Relaxed point defects in Ca2GeO4 (Pnma)

Each is one defect in a periodic cell, named by the atoms that it adds and removes. Nearby atoms may have rearranged, and its site needn't be the most stable one. Unless it was free, the lattice is the bulk crystal's, which may come from another functional.

One interstitial Be atom (BeCa32Ge16O64, charge +2), loosely relaxed in r2SCAN:
113
Lattice="0 -6.7777 -10.4765 0 6.7777 -10.4765 11.3875 -6.7777 0" pbc="T T T"
Ca 11.353 -6.735 -20.897
O 1.875 -0.338 -19.533
Ge 1.092 -1.703 -18.68
Ca 5.653 -3.341 -18.34
Ge 10.328 -5.021 -17.862
O 0.611 1.462 -17.305
O 9.444 -6.389 -17.141
O 6.865 -1.681 -17.148
O 3.793 -3.646 -16.858
O 9.883 -3.537 -16.858
O 1.076 -1.706 -16.919
O 3.845 0.243 -16.879
O 6.215 -5.02 -16.827
Ge 4.58 -5.033 -16.072
Ca 11.352 -6.834 -15.696
Ca 8.077 -5.305 -15.668
Ca 3.225 -1.695 -15.737
Ge 7 -1.691 -15.404
Be 9.739 -3.266 -15.161
O 8.123 -3.011 -14.807
O 5.386 -1.87 -14.657
O 10.23 -4.781 -14.564
O 7.547 -7.134 -14.54
O 4.642 -5.109 -14.313
O 10.846 -8.509 -14.217
O 1.901 -3.107 -14.221
O 1.842 -0.283 -14.248
Ge 1.092 -1.71 -13.459
Ca 5.686 -6.828 -13.067
Ca 2.458 -5.133 -13.144
Ca 5.721 -0.039 -13.126
Ca 2.533 1.644 -13.063
Ca 8.869 -8.494 -13.029
Ca 5.634 -3.421 -13.029
Ca 8.896 -1.579 -12.912
Ge 10.241 -4.967 -12.77
O 9.491 -6.42 -12.076
O 0.487 1.776 -12.048
O 9.519 -10.432 -11.926
O 6.746 -8.51 -11.863
O 0.533 -5.049 -11.934
O 9.452 -3.607 -11.938
O 6.768 -1.73 -11.875
O 0.804 5.081 -11.769
O 1.049 -1.675 -11.703
O 3.787 -6.523 -11.63
O 6.213 -5.122 -11.603
O 3.811 -3.713 -11.626
O 3.86 0.243 -11.633
O 6.245 1.644 -11.598
O 3.83 3.056 -11.589
Ge 4.581 -5.128 -10.847
Ge 4.621 1.648 -10.826
Ca 3.186 -1.705 -10.555
Ca 11.382 -10.127 -10.451
Ca 3.16 -8.518 -10.539
Ca 11.372 -6.733 -10.54
Ca 8.177 -5.075 -10.434
Ca 11.322 -3.369 -10.436
Ca 8.191 1.725 -10.403
Ge 6.779 -8.471 -10.105
Ge 6.783 -1.695 -10.106
O 5.144 -8.424 -9.357
O 7.59 -7.067 -9.355
O 5.145 -1.666 -9.37
O 7.55 -9.871 -9.298
O 10.283 -5.085 -9.275
O 7.522 -3.11 -9.3
O 7.575 -0.294 -9.335
O 10.259 -11.717 -9.132
O 4.655 -5.092 -9.088
O 1.911 -0.233 -9.108
O 4.644 1.701 -9.069
O 10.896 -8.399 -8.97
O 1.88 -3.092 -8.974
O 1.829 3.662 -9.011
O 10.831 -1.659 -8.924
Ge 1.163 -1.612 -8.274
Ca 2.561 -5.187 -8.031
Ca 8.92 -8.444 -7.866
Ca 5.63 -3.353 -7.868
Ca 5.688 0.029 -7.866
Ca 2.493 1.702 -7.916
Ca 5.757 -6.743 -7.831
Ca 8.852 -1.693 -7.797
Ge 10.254 -5.078 -7.515
O 0.497 1.635 -6.764
O 9.43 -6.47 -6.746
O 9.516 -3.663 -6.71
O 6.72 -1.682 -6.617
O 1.216 -1.566 -6.515
O 3.834 0.329 -6.379
O 6.127 -4.969 -6.319
O 3.512 -3.742 -6.258
Ge 4.493 -5.087 -5.575
Ca 0.929 -3.554 -5.561
Ca 11.266 -6.859 -5.309
Ca 8.181 -5.052 -5.205
Ca 3.23 -1.523 -5.208
Ca 0.035 3.334 -5.241
Ge 6.775 -1.76 -4.861
O 7.647 -7.053 -4.068
O 7.563 -3.139 -4.067
O 5.153 -1.739 -4.098
O 10.763 -8.866 -4.009
O 10.326 -5.121 -4.002
O 4.597 -5.152 -3.821
O 1.629 -0.34 -3.773
O 2.006 -3.096 -3.66
Ge 0.96 -1.815 -3.03
Ca 5.676 -3.437 -2.6
Ge 10.302 -5.045 -2.243
O 9.534 -6.444 -1.431

One interstitial Be atom (BeCa32Ge16O64), loosely relaxed in r2SCAN:
113
Lattice="0 -6.7777 -10.4765 0 6.7777 -10.4765 11.3875 -6.7777 0" pbc="T T T"
O 1.858 -0.282 -19.504
Ge 1.077 -1.691 -18.733
Ca 5.712 -3.38 -18.341
Ge 10.31 -5.08 -17.994
O 9.52 -6.477 -17.211
O 9.528 -3.666 -17.222
O 0.546 1.689 -17.22
O 6.796 -1.692 -17.147
O 1.039 -1.692 -16.977
O 3.803 -3.685 -16.896
O 3.808 0.297 -16.897
O 6.227 -5.06 -16.821
Ge 4.585 -5.078 -16.091
Ca 3.143 -1.695 -15.945
Ca 11.38 -10.147 -15.701
Ca 8.212 -5.076 -15.684
Ca 0 -0.022 -15.673
Ge 6.794 -1.692 -15.387
O 5.134 -1.693 -14.714
O 7.54 -7.052 -14.59
O 7.54 -3.1 -14.574
O 10.316 -5.065 -14.514
O 10.731 -8.485 -14.319
O 4.588 -5.057 -14.331
O 1.802 -2.95 -14.154
O 1.817 -0.404 -14.153
Be 0.642 -1.74 -13.577
Ca 2.484 -5.1 -13.154
Ca 2.483 1.731 -13.156
Ca 8.869 -8.47 -13.086
Ca 5.681 -6.769 -13.124
Ca 5.637 -3.354 -13.098
Ge 2.736 -1.662 -13.073
Ca 8.857 -1.693 -13.07
Ca 5.635 -0.03 -13.099
Ge 10.27 -5.068 -12.758
O 9.516 -10.457 -11.973
O 9.518 -6.484 -11.974
O 0.521 -5.118 -12.018
O 9.49 -3.669 -11.969
O 1.085 -1.7 -11.981
O 0.521 1.738 -12.015
O 6.723 -8.47 -11.898
O 6.738 -1.691 -11.87
O 1.05 5.086 -11.718
O 3.822 -6.518 -11.642
O 6.211 -5.07 -11.614
O 3.761 -3.728 -11.553
O 6.209 1.684 -11.612
O 3.825 3.138 -11.641
O 3.754 0.345 -11.548
Ge 4.593 -5.125 -10.83
Ge 4.59 1.742 -10.829
Ca 0.059 -3.369 -10.583
Ca 0.061 -0.022 -10.593
Ca 3.171 -8.468 -10.537
Ca 8.208 -5.098 -10.454
Ca 11.361 -3.388 -10.493
Ca 11.361 0.002 -10.495
Ca 8.209 1.711 -10.452
Ca 3.268 -1.7 -10.33
Ge 6.772 -8.469 -10.141
Ge 6.84 -1.694 -10.113
O 7.55 -9.877 -9.363
O 5.147 -8.469 -9.364
O 7.553 -7.063 -9.363
O 10.357 -11.83 -9.281
O 10.355 -5.119 -9.287
O 7.604 -3.108 -9.342
O 5.224 -1.691 -9.314
O 7.606 -0.28 -9.343
O 10.847 -8.471 -9.068
O 4.652 -5.1 -9.072
O 4.652 1.715 -9.07
O 1.862 -3.095 -9.01
O 10.832 -1.693 -9.002
O 1.864 -0.296 -9.016
O 1.858 3.676 -9.025
Ge 1.053 -1.693 -8.246
Ca 8.891 -8.474 -7.866
Ca 5.716 -6.78 -7.865
Ca 2.504 -5.082 -7.925
Ca 5.741 -3.407 -7.851
Ca 5.747 0.023 -7.851
Ca 2.504 1.692 -7.93
Ca 8.896 -1.694 -7.793
Ge 10.305 -5.095 -7.526
O 0.543 1.692 -6.753
O 9.522 -6.503 -6.746
O 9.518 -3.695 -6.744
O 6.77 -1.693 -6.646
O 1.026 -1.693 -6.49
O 3.83 -3.673 -6.402
O 3.832 0.286 -6.405
O 6.226 -5.099 -6.344
Ge 4.584 -5.086 -5.613
Ca 11.377 -10.166 -5.259
Ca 11.371 -6.778 -5.26
Ca 3.172 -1.692 -5.314
Ca 8.209 -5.087 -5.208
Ge 6.781 -1.693 -4.887
O 7.538 -7.061 -4.097
O 7.54 -3.111 -4.112
O 5.141 -1.692 -4.149
O 10.316 -5.097 -4.041
O 4.59 -5.103 -3.852
O 1.866 -3.091 -3.788
O 1.862 -0.284 -3.79
O 10.84 -8.471 -3.749
Ge 1.086 -1.688 -3
Ca 5.682 -3.392 -2.646
Ge 10.27 -5.093 -2.284
O 9.492 -6.494 -1.494

One interstitial Be atom (BeCa32Ge16O64, charge +1, atomic moments summing to 0.8 μB), loosely relaxed in r2SCAN:
113
Lattice="0 -6.7777 -10.4765 0 6.7777 -10.4765 11.3875 -6.7777 0" pbc="T T T"
O 1.87 -0.285 -19.502
Ge 1.085 -1.693 -18.731
Ca 5.668 -3.404 -18.386
Ge 10.306 -5.08 -17.992
O 9.529 -6.484 -17.203
O 9.516 -3.67 -17.225
O 0.539 1.689 -17.21
O 6.69 -1.698 -17.148
O 1.049 -1.694 -16.968
O 3.802 -3.692 -16.896
O 3.807 0.305 -16.895
O 6.226 -5.052 -16.841
Ge 4.592 -5.083 -16.095
Ca 3.168 -1.692 -15.969
Ca 11.367 -10.144 -15.717
Ca 11.376 -6.803 -15.697
Ca 8.205 -5.084 -15.696
Ca 11.359 -3.386 -15.73
Ge 6.745 -1.696 -15.393
O 7.536 -7.052 -14.58
O 7.525 -3.094 -14.604
O 5.09 -1.693 -14.623
O 10.321 -5.087 -14.516
O 10.791 -8.484 -14.282
O 4.608 -5.057 -14.333
O 1.909 -2.933 -14.105
O 1.926 -0.406 -14.13
Be 0.686 -1.738 -13.548
Ca 2.487 -5.12 -13.175
Ca 2.484 1.76 -13.185
Ca 8.867 -8.47 -13.088
Ca 5.673 -6.767 -13.113
Ca 5.73 -3.389 -13.11
Ca 8.868 -1.694 -13.08
Ca 5.74 0.004 -13.118
Ge 2.746 -1.646 -13.037
Ge 10.273 -5.082 -12.759
O 9.526 -10.44 -11.968
O 9.528 -6.5 -11.969
O 0.526 -5.097 -12.021
O 9.486 -3.681 -11.982
O 0.527 1.721 -12.023
O 6.717 -8.471 -11.902
O 1.196 -1.683 -11.949
O 6.768 -1.692 -11.876
O 1.055 5.087 -11.725
O 3.777 -6.436 -11.638
O 6.198 -5.054 -11.598
O 3.773 -3.602 -11.629
O 3.763 0.203 -11.643
O 6.192 1.661 -11.597
O 3.775 3.044 -11.638
Ge 4.567 -5.043 -10.856
Ge 4.56 1.645 -10.861
Ca 3.16 -8.471 -10.551
Ca 0.041 -3.38 -10.554
Ca 0.047 -0.001 -10.56
Ca 11.366 -3.386 -10.5
Ca 8.211 -5.098 -10.447
Ca 8.211 1.71 -10.445
Ca 3.263 -1.706 -10.217
Ge 6.767 -8.471 -10.146
Ge 6.861 -1.694 -10.119
O 7.535 -9.88 -9.361
O 5.13 -8.472 -9.395
O 7.537 -7.064 -9.36
O 10.358 -11.834 -9.278
O 10.355 -5.109 -9.284
O 7.62 -3.108 -9.343
O 5.249 -1.694 -9.314
O 7.619 -0.279 -9.342
O 10.819 -8.468 -9.064
O 4.605 -5.025 -9.102
O 4.599 1.63 -9.108
O 1.831 -3.095 -8.988
O 10.844 -1.692 -9.002
O 1.837 -0.296 -8.994
O 1.868 3.677 -9.024
Ge 1.016 -1.692 -8.226
Ca 5.673 -6.764 -7.905
Ca 2.495 -5.077 -7.911
Ca 2.493 1.688 -7.913
Ca 8.856 -8.474 -7.85
Ca 5.762 -3.402 -7.843
Ca 8.903 -1.692 -7.799
Ca 5.761 0.013 -7.842
Ge 10.3 -5.091 -7.523
O 9.513 -6.498 -6.75
O 9.524 -3.686 -6.735
O 0.535 1.698 -6.743
O 6.778 -1.694 -6.634
O 1.006 -1.691 -6.475
O 6.228 -5.11 -6.364
O 3.839 -3.666 -6.401
O 3.838 0.28 -6.402
Ge 4.595 -5.079 -5.617
Ca 11.357 -6.775 -5.255
Ca 3.171 -1.691 -5.317
Ca 8.205 -5.081 -5.22
Ge 6.776 -1.694 -4.876
O 7.529 -7.074 -4.133
O 7.536 -3.114 -4.102
O 5.137 -1.694 -4.131
O 10.32 -5.075 -4.04
O 4.614 -5.102 -3.856
O 1.861 -3.086 -3.798
O 1.858 -0.281 -3.796
O 10.835 -8.469 -3.748
Ge 1.083 -1.685 -3.008
Ca 5.676 -3.396 -2.634
Ge 10.271 -5.08 -2.283
O 9.487 -6.481 -1.504
Ca 11.369 -6.774 -0.024
